Relaxed structures: Fm-3m TiN(100) on R3m Sb2TeSe2(0001)

5 cells of TiN(100) on 3 of Sb2TeSe2(0001), with [001] along [1-210]; the film is strained by +1.0% and −2.8% in the plane and +0.6% along its normal. The learned potential PET-MAD placed the film on the substrate, for up to three pairs of terminations. DFT then relaxed up to 6 Å on each side of the interface, with the rest of the substrate held and the rest of the film rigid, and the same atoms of each slab alone.

The interface (30 N, 18 Sb, 18 Se, 9 Te and 30 Ti atoms), relaxed in r2SCAN+rVV10:
105
Lattice="4.1135 0 0 -2.0567 10.6871 0 0 0 53.76" pbc="T T F"
Se 0.005 2.375 6.612
Se 2.062 5.937 6.612
Se 0.005 9.499 6.612
Sb 0.002 -0.001 8.108
Sb 2.059 3.562 8.108
Sb 0.002 7.124 8.108
Se 2.062 1.19 9.938
Se 0.006 4.752 9.938
Se 2.062 8.315 9.938
Sb 0 2.375 11.787
Sb 2.057 5.937 11.787
Sb 0 9.5 11.787
Te 0 0 13.556
Te 2.057 3.562 13.556
Te 0 7.125 13.556
Se 2.057 1.188 16.545
Se 0 4.75 16.545
Se 2.057 8.312 16.545
Sb 0 2.375 18.052
Sb 2.057 5.937 18.052
Sb 0 9.5 18.052
Se 0 0 19.858
Se 2.057 3.562 19.858
Se 0 7.125 19.858
Sb 2.057 1.188 21.706
Sb 0 4.75 21.706
Sb 2.057 8.312 21.706
Te 0 2.375 23.475
Te 2.057 5.937 23.475
Te 0 9.5 23.475
Se 0 0 26.464
Se 2.057 3.562 26.464
Se 0 7.125 26.464
Sb 2.057 1.188 27.97
Sb 0 4.75 27.97
Sb 2.057 8.312 27.97
Se -0.002 2.376 29.822
Se 2.049 5.955 29.8
Se 0.003 9.495 29.893
Sb -0.002 0.008 31.627
Sb 0.001 7.143 31.561
Sb 2.055 3.547 31.658
Te 2.058 1.241 33.441
Te -0.005 4.712 33.445
Te 2.039 8.31 33.384
N 2.078 4.029 36.448
N 0.022 1.879 36.451
Ti 2.079 1.878 36.531
Ti 0.022 4.038 36.525
N 0.022 6.184 36.476
N 2.08 8.299 36.519
N 0.022 10.416 36.47
Ti 2.078 6.17 36.589
Ti 0.022 8.296 36.602
Ti 2.079 10.427 36.588
Ti 0.022 1.903 38.594
N 2.079 1.89 38.569
N 0.021 4.022 38.568
Ti 2.078 4.013 38.594
Ti 0.021 6.149 38.618
N 2.078 6.156 38.587
N 0.022 8.298 38.599
Ti 2.079 8.299 38.634
Ti 0.022 10.448 38.615
N 2.079 10.444 38.589
N 0.022 1.888 40.74
Ti 2.078 1.888 40.681
Ti 0.022 4.024 40.681
N 2.079 4.024 40.741
N 0.022 6.16 40.75
Ti 2.079 6.161 40.69
Ti 0.022 8.299 40.697
N 0.022 10.439 40.749
Ti 2.078 10.438 40.69
N 2.078 8.3 40.759
N 2.08 1.887 42.836
N 0.023 4.025 42.836
N 2.08 6.162 42.836
N 0.023 8.299 42.836
N 2.08 10.437 42.836
Ti 0.022 1.888 42.869
Ti 2.079 4.026 42.869
Ti 0.022 6.163 42.869
Ti 2.079 8.3 42.869
Ti 0.022 10.438 42.869
N 0.021 1.885 44.974
Ti 2.077 1.885 44.953
Ti 0.02 4.023 44.953
N 2.078 4.023 44.974
N 0.021 6.16 44.974
Ti 2.077 6.16 44.953
Ti 0.02 8.298 44.953
N 2.078 8.297 44.974
N 0.021 10.435 44.974
Ti 2.077 10.435 44.953
Ti 0.022 1.884 46.965
Ti 2.078 4.022 46.965
Ti 0.022 6.159 46.965
Ti 2.078 8.297 46.965
Ti 0.022 10.434 46.965
N 2.079 1.888 47.16
N 0.022 4.025 47.16
N 2.079 6.163 47.16
N 0.023 8.3 47.16
N 2.079 10.438 47.16

The strained slab of Fm-3m TiN(100) alone (30 N and 30 Ti atoms), relaxed in r2SCAN+rVV10:
60
Lattice="4.1135 0 0 -2.0567 10.6871 0 0 0 24" pbc="T T F"
N 0.022 1.889 6.635
N 2.079 4.026 6.635
N 0.022 6.164 6.635
N 2.079 8.301 6.635
N 0.022 10.438 6.635
Ti 2.079 1.889 6.81
Ti 0.022 4.026 6.81
Ti 2.079 6.164 6.81
Ti 0.022 8.301 6.81
Ti 2.079 10.438 6.81
Ti 0.023 1.889 8.829
N 2.079 1.889 8.798
N 0.022 4.027 8.798
Ti 2.079 4.027 8.829
Ti 0.022 6.164 8.829
N 2.079 6.164 8.798
N 0.022 8.302 8.798
Ti 2.079 8.301 8.829
Ti 0.022 10.439 8.829
N 2.079 10.439 8.798
Ti 2.079 1.889 10.894
Ti 0.022 4.026 10.893
Ti 2.079 6.163 10.893
Ti 0.022 8.301 10.894
Ti 2.079 10.439 10.893
N 0.023 1.889 10.96
N 2.079 4.027 10.96
N 0.022 6.164 10.96
N 2.079 8.301 10.96
N 0.022 10.439 10.96
N 2.079 1.889 13.047
N 0.023 4.027 13.047
N 2.079 6.164 13.047
N 0.023 8.302 13.047
N 2.079 10.439 13.047
Ti 0.022 1.89 13.08
Ti 2.079 4.028 13.08
Ti 0.022 6.165 13.08
Ti 2.079 8.303 13.08
Ti 0.022 10.44 13.08
N 0.021 1.887 15.186
Ti 2.077 1.887 15.164
Ti 0.02 4.025 15.164
N 2.078 4.025 15.186
N 0.021 6.162 15.186
Ti 2.077 6.162 15.164
Ti 0.02 8.3 15.164
N 2.078 8.3 15.186
N 0.021 10.437 15.186
Ti 2.077 10.437 15.164
Ti 0.022 1.887 17.176
Ti 2.078 4.024 17.176
Ti 0.022 6.162 17.176
Ti 2.078 8.299 17.176
Ti 0.022 10.436 17.176
N 2.079 1.89 17.372
N 0.022 4.027 17.372
N 2.079 6.165 17.372
N 0.022 8.302 17.372
N 2.079 10.44 17.372
